Relaxed structures: P-43m Cu3TaS4(110) on Pn-3m Cu2O(110)

2 cells of Cu3TaS4(110) on 3 of Cu2O(110), with [1-10] along [1-11]; the film is strained by −4.7% and −4.7% in the plane and +3.8% along its normal. The learned potential PET-MAD placed the film on the substrate, for up to three pairs of terminations. DFT then relaxed up to 6 Å on each side of the interface, with the rest of the substrate held and the rest of the film rigid, and the same atoms of each slab alone.

The interface (126 Cu, 48 O, 40 S and 10 Ta atoms), relaxed in r2SCAN+rVV10:
224
Lattice="4.2398 5.996 0 -8.4796 5.996 0 0 0 57.6" pbc="T T F"
Cu -2.422 3.002 7.141
Cu 1.818 3.002 7.141
Cu -2.422 8.998 7.141
O -4.191 3.002 7.794
O 0.049 3.002 7.794
O -6.235 6.001 7.823
O -1.995 6.001 7.823
O 2.245 6.001 7.823
O -4.191 8.998 7.794
Cu -0.877 1.411 7.952
Cu -5.115 4.595 7.956
Cu -0.875 4.595 7.956
Cu -5.117 7.407 7.952
Cu -0.877 7.407 7.952
Cu -5.115 10.591 7.956
Cu -7.337 6.001 9.27
Cu -3.097 6.001 9.27
Cu 1.143 6.001 9.27
Cu -3.316 2.997 9.457
Cu 0.923 2.997 9.457
Cu -3.316 8.993 9.457
Cu -1 1.518 10.813
O -2.087 3.004 10.837
Cu -5.236 4.486 10.808
Cu -0.996 4.486 10.808
O -8.429 6.001 10.77
O -4.189 6.001 10.77
O 0.05 6.001 10.77
Cu -5.24 7.514 10.813
Cu -1 7.514 10.813
O -6.327 9 10.837
O -2.087 9 10.837
Cu -5.236 10.482 10.808
Cu -3.18 2.998 12.292
Cu 1.06 2.998 12.292
Cu -7.42 5.996 12.292
Cu -3.18 5.996 12.292
Cu 1.06 5.996 12.292
Cu -3.18 8.994 12.292
Cu -1.06 1.499 13.791
O -4.24 2.998 13.791
O 0 2.998 13.791
Cu -5.3 4.497 13.791
Cu -1.06 4.497 13.791
Cu 3.18 4.497 13.791
O -6.36 5.996 13.791
O -2.12 5.996 13.791
O 2.12 5.996 13.791
Cu -5.3 7.495 13.791
Cu -1.06 7.495 13.791
O -4.24 8.994 13.791
Cu -3.18 2.998 15.29
Cu 1.06 2.998 15.29
Cu -7.42 5.996 15.29
Cu -3.18 5.996 15.29
Cu 1.06 5.996 15.29
Cu -3.18 8.994 15.29
O 0 0 16.789
Cu -1.06 1.499 16.789
O -2.12 2.998 16.789
O 2.12 2.998 16.789
Cu -5.3 4.497 16.789
Cu -1.06 4.497 16.789
Cu 3.18 4.497 16.789
O -4.24 5.996 16.789
O 0 5.996 16.789
Cu -5.3 7.495 16.789
Cu -1.06 7.495 16.789
O -2.12 8.994 16.789
Cu -3.18 2.998 18.288
Cu 1.06 2.998 18.288
Cu -7.42 5.996 18.288
Cu -3.18 5.996 18.288
Cu 1.06 5.996 18.288
Cu -3.18 8.994 18.288
Cu -1.06 1.499 19.787
O -4.24 2.998 19.787
O 0 2.998 19.787
Cu -5.3 4.497 19.787
Cu -1.06 4.497 19.787
Cu 3.18 4.497 19.787
O -6.36 5.996 19.787
O -2.12 5.996 19.787
O 2.12 5.996 19.787
Cu -5.3 7.495 19.787
Cu -1.06 7.495 19.787
O -4.24 8.994 19.787
Cu -3.18 2.998 21.286
Cu 1.06 2.998 21.286
Cu -7.42 5.996 21.286
Cu -3.18 5.996 21.286
Cu 1.06 5.996 21.286
Cu -3.18 8.994 21.286
O 0 0 22.785
Cu -1.06 1.499 22.785
O -2.12 2.998 22.785
O 2.12 2.998 22.785
Cu -5.3 4.497 22.785
Cu -1.06 4.497 22.785
Cu 3.18 4.497 22.785
O -4.24 5.996 22.785
O 0 5.996 22.785
Cu -5.3 7.495 22.785
Cu -1.06 7.495 22.785
O -2.12 8.994 22.785
Cu -3.18 2.998 24.284
Cu 1.06 2.998 24.284
Cu -7.42 5.996 24.284
Cu -3.18 5.996 24.284
Cu 1.06 5.996 24.284
Cu -3.18 8.994 24.284
O -6.214 5.991 25.648
O -0.079 2.994 25.714
Cu -5.175 4.472 25.75
Cu -1.147 4.496 25.734
Cu -5.249 7.558 25.7
Cu -1.107 1.49 25.796
Cu 3.203 4.567 25.756
O -2.18 6.018 25.822
O 2.061 6.007 25.816
Cu -1.043 7.484 25.787
O -4.207 9.069 25.788
O -4.142 2.95 25.85
Cu 1.07 3.114 27.144
Cu 0.762 5.884 27.126
Cu -7.185 6.13 27.194
Cu -3.036 9.124 27.216
Cu -3.271 6.193 27.307
Cu -3.215 2.692 27.448
Cu -4.929 10.692 28.441
Cu -1.042 7.37 28.494
Cu -5.409 7.913 28.508
O -1.757 9.1 28.545
O 2.14 3.477 28.57
Cu -5.191 4.742 28.607
O -0.382 5.632 28.578
Cu -0.87 1.474 28.723
Cu -1.4 4.116 28.728
O -8.03 6.175 28.808
O -4.406 6.374 28.751
O -2.328 2.569 29.083
Cu 1.08 5.127 29.648
Cu -6.99 5.678 30.347
Cu -2.262 9.297 30.378
Cu -4.635 6.777 30.642
Cu 1.604 7.516 30.692
S -2.292 7.036 30.848
S 2.777 5.337 30.919
S -2.866 10.479 32.323
S -0.901 4.291 32.456
Ta 1.109 5.432 32.513
S -5.528 7.662 32.514
Ta -3.253 8.177 32.565
S 0.732 7.711 32.749
Cu -5.107 10.018 32.683
Cu -1.285 6.467 32.852
Cu -0.018 3.879 34.537
S 2.135 4.669 34.489
Cu -4.563 6.909 34.515
S -4.33 4.596 34.641
Cu 1.921 6.937 34.58
S -2.341 7.498 34.584
Cu -2.206 9.762 34.594
S -0.083 1.598 34.65
Ta -1.146 2.357 36.555
Cu -3.274 3.857 36.56
S -1.117 4.661 36.555
Ta -5.386 5.355 36.555
Cu -7.513 6.855 36.56
S 0.928 7.558 36.558
S -5.357 7.659 36.555
S -3.312 10.556 36.558
S -0.096 1.622 38.476
S -4.335 4.62 38.476
Cu -0.161 3.911 38.556
S 2.024 4.616 38.637
Cu -4.401 6.909 38.556
Cu 1.962 6.907 38.555
S -2.216 7.614 38.637
Cu -2.278 9.905 38.555
S -1.192 4.56 40.558
Ta 0.974 5.355 40.555
Cu -1.154 6.855 40.56
S -5.432 7.558 40.558
S 1.003 7.659 40.555
Ta -3.266 8.353 40.555
Cu -5.394 9.853 40.56
S -3.237 10.657 40.555
S 2.024 4.62 42.476
S -2.215 7.618 42.476
S -0.096 1.618 42.637
Cu -0.158 3.909 42.555
S -4.335 4.616 42.637
Cu -4.398 6.907 42.555
Cu 1.959 6.909 42.556
Cu -2.281 9.907 42.556
Ta -1.146 2.357 44.555
Cu -3.274 3.857 44.56
S -1.117 4.661 44.555
Ta -5.386 5.355 44.555
Cu -7.513 6.855 44.56
S 0.928 7.558 44.558
S -5.357 7.659 44.555
S -3.312 10.556 44.558
S -0.094 1.609 46.463
S -4.334 4.607 46.463
Cu 1.972 6.819 46.501
Cu -2.267 9.817 46.501
Cu -0.239 3.926 46.599
Cu -4.479 6.924 46.599
S 1.977 4.563 46.7
S -2.263 7.561 46.7
S 1.04 7.709 48.401
S -3.2 10.707 48.401
S -1.198 4.619 48.579
Ta 0.962 5.353 48.623
Cu -1.11 6.926 48.577
S -5.438 7.617 48.579
Ta -3.278 8.351 48.623
Cu -5.349 9.924 48.577
Cu 2.41 6.979 49.98
Cu -1.83 9.977 49.98
S 2.263 4.845 50.5
S -1.977 7.843 50.5

The strained slab of P-43m Cu3TaS4(110) alone (30 Cu, 40 S and 10 Ta atoms), relaxed in r2SCAN+rVV10:
80
Lattice="4.2398 5.996 0 -8.4796 5.996 0 0 0 33.6" pbc="T T F"
S -2.24 7.298 6.878
S 2.847 5.836 7.161
Cu -1.547 9.374 7.254
Cu -1.562 1.92 8.256
S -0.762 4.164 8.475
Ta 1.161 5.535 8.692
Ta -3.286 8.231 8.735
Cu -4.985 10.289 8.732
Cu -1.413 6.323 8.819
S -5.539 7.949 8.805
S -2.736 10.521 8.775
S 0.58 7.744 9.116
Cu -0.001 3.895 10.716
S 2.119 4.745 10.655
Cu -4.62 7.016 10.726
S -2.358 7.379 10.686
Cu 1.851 6.969 10.846
S -0.096 1.628 10.881
S -4.338 4.628 10.895
Cu -2.17 9.666 10.872
Ta -1.147 2.393 12.792
Cu -3.275 3.893 12.798
S -1.118 4.697 12.792
Ta -5.386 5.391 12.792
Cu -7.514 6.891 12.798
S 0.927 7.593 12.795
S -5.357 7.695 12.792
S -3.313 10.591 12.795
S -0.096 1.657 14.713
S -4.336 4.655 14.713
Cu -0.162 3.947 14.793
Cu -4.402 6.945 14.793
Cu 1.961 6.943 14.792
Cu -2.279 9.941 14.792
S 2.023 4.651 14.874
S -2.216 7.649 14.874
S -1.193 4.595 16.795
Ta 0.973 5.391 16.792
Cu -1.155 6.891 16.798
S -5.433 7.593 16.795
S 1.002 7.695 16.793
Ta -3.267 8.389 16.792
Cu -5.394 9.889 16.798
S -3.238 10.693 16.793
S 2.023 4.655 18.713
S -2.216 7.653 18.713
Cu -0.159 3.945 18.792
Cu -4.399 6.943 18.792
Cu 1.958 6.945 18.793
Cu -2.282 9.943 18.793
S -0.097 1.653 18.875
S -4.336 4.651 18.875
Ta -1.147 2.393 20.792
Cu -3.275 3.893 20.798
S -1.118 4.697 20.793
Ta -5.386 5.391 20.792
Cu -7.514 6.891 20.798
S 0.927 7.593 20.795
S -5.357 7.695 20.793
S -3.313 10.591 20.795
S -0.095 1.645 22.7
S -4.335 4.643 22.7
Cu 1.971 6.854 22.738
Cu -2.268 9.852 22.738
Cu -0.24 3.962 22.837
Cu -4.48 6.96 22.837
S 1.976 4.599 22.938
S -2.264 7.597 22.938
S 1.039 7.744 24.639
S -3.201 10.742 24.639
S -1.199 4.654 24.817
Cu -1.111 6.961 24.814
S -5.439 7.652 24.817
Cu -5.35 9.959 24.814
Ta 0.961 5.389 24.86
Ta -3.279 8.387 24.86
Cu 2.409 7.015 26.217
Cu -1.831 10.013 26.217
S 2.262 4.881 26.738
S -1.978 7.879 26.738
